Relaxed structures from a DFT study of the (301)[010] symmetric tilt grain boundary in β-Sn

They can include metastable forms and reference structures, such as a clean host or a free molecule. Learned potentials proposed many of the starting structures, and made any amorphous part.

One form of the boundary (Sn40), relaxed in r2SCAN:
{"group": "Cmcm", "cell": {"a": 5.883, "b": 11.23, "c": 33.01}, "sites": [["Sn", "4c", 0, 0.0509, 0.75], ["Sn", "4c", 0, 0.4946, 0.75], ["Sn", "8f", 0, 0.0103, 0.1544], ["Sn", "8f", 0, 0.0317, 0.5459], ["Sn", "8f", 0, 0.2183, 0.0948], ["Sn", "8f", 0, 0.239, 0.6046], ["Sn", "8f", 0, 0.242, 0.2047], ["Sn", "8f", 0, 0.274, 0.0054], ["Sn", "8f", 0, 0.2778, 0.6945], ["Sn", "8f", 0, 0.4571, 0.1478], ["Sn", "8f", 0, 0.4786, 0.555]]}

The cleaved cell (Sn40), relaxed in r2SCAN:
40
Lattice="5.8834 0 0 -2.9417 5.6152 0 0 0 46.0105" pbc="T T F"
Sn -1.473 3.322 7.342
Sn 1.468 3.152 7.85
Sn 4.41 0.505 8.645
Sn 1.468 0.337 8.921
Sn -1.473 3.038 10.407
Sn 1.468 3.558 10.839
Sn 1.468 0.234 11.949
Sn 4.41 0.635 12.287
Sn 1.468 2.898 13.799
Sn -1.473 3.519 13.99
Sn 4.41 0.005 15.321
Sn 1.468 0.573 15.699
Sn 4.41 2.765 16.95
Sn 1.468 3.379 17.357
Sn -1.473 5.467 18.669
Sn 4.41 0.516 19.028
Sn 1.468 2.6 20.313
Sn -1.473 3.225 20.697
Sn 1.468 5.34 21.985
Sn 1.468 0.364 22.367
Sn 4.41 2.455 23.643
Sn 1.468 3.095 24.026
Sn -1.473 5.209 25.313
Sn 4.41 0.22 25.697
Sn 1.468 2.304 26.983
Sn -1.473 2.967 27.342
Sn 1.468 5.056 28.653
Sn 1.468 0.055 29.061
Sn 4.41 2.247 30.311
Sn 1.468 2.814 30.69
Sn -1.473 4.916 32.02
Sn 1.468 5.537 32.211
Sn 1.468 2.184 33.723
Sn 4.41 2.585 34.061
Sn 1.468 4.876 35.172
Sn -1.473 5.397 35.603
Sn 4.41 2.482 37.09
Sn 1.468 2.314 37.365
Sn 1.468 5.283 38.161
Sn -1.473 5.113 38.668

The cleaved cell (Sn40), relaxed in r2SCAN under constraints:
40
Lattice="5.8834 0 0 -2.9417 5.6152 0 0 0 46.0105" pbc="T T F"
Sn 1.472 2.465 7.42
Sn 4.414 2.66 7.975
Sn 1.472 5.273 8.646
Sn -1.469 5.51 9.094
Sn 1.472 2.864 10.528
Sn 4.414 2.303 10.96
Sn 1.472 0.067 12.105
Sn 1.472 5.248 12.449
Sn -1.469 2.997 13.918
Sn 1.472 2.388 14.132
Sn 4.414 0.272 15.444
Sn -1.469 5.346 15.809
Sn 1.472 3.163 17.146
Sn 4.414 2.568 17.448
Sn 1.472 0.356 18.761
Sn 1.472 5.492 19.086
Sn -1.469 3.289 20.509
Sn 1.472 2.692 20.73
Sn 4.414 0.312 22.053
Sn 1.472 0.09 22.388
Sn 4.414 2.747 23.884
Sn 1.472 3.379 23.884
Sn 1.472 0.09 25.381
Sn 4.414 0.312 25.715
Sn 1.472 2.692 27.039
Sn -1.469 3.289 27.259
Sn 1.472 5.492 28.682
Sn 1.472 0.356 29.008
Sn 4.414 2.568 30.321
Sn 1.472 3.163 30.623
Sn -1.469 5.346 31.96
Sn 4.414 0.24 32.183
Sn 1.472 2.537 33.721
Sn -1.469 2.951 34.03
Sn 1.472 5.275 35.123
Sn 1.472 0.104 35.545
Sn -1.469 2.831 37.085
Sn 1.472 2.697 37.231
Sn 4.414 0.027 38.121
Sn -1.469 5.479 38.59
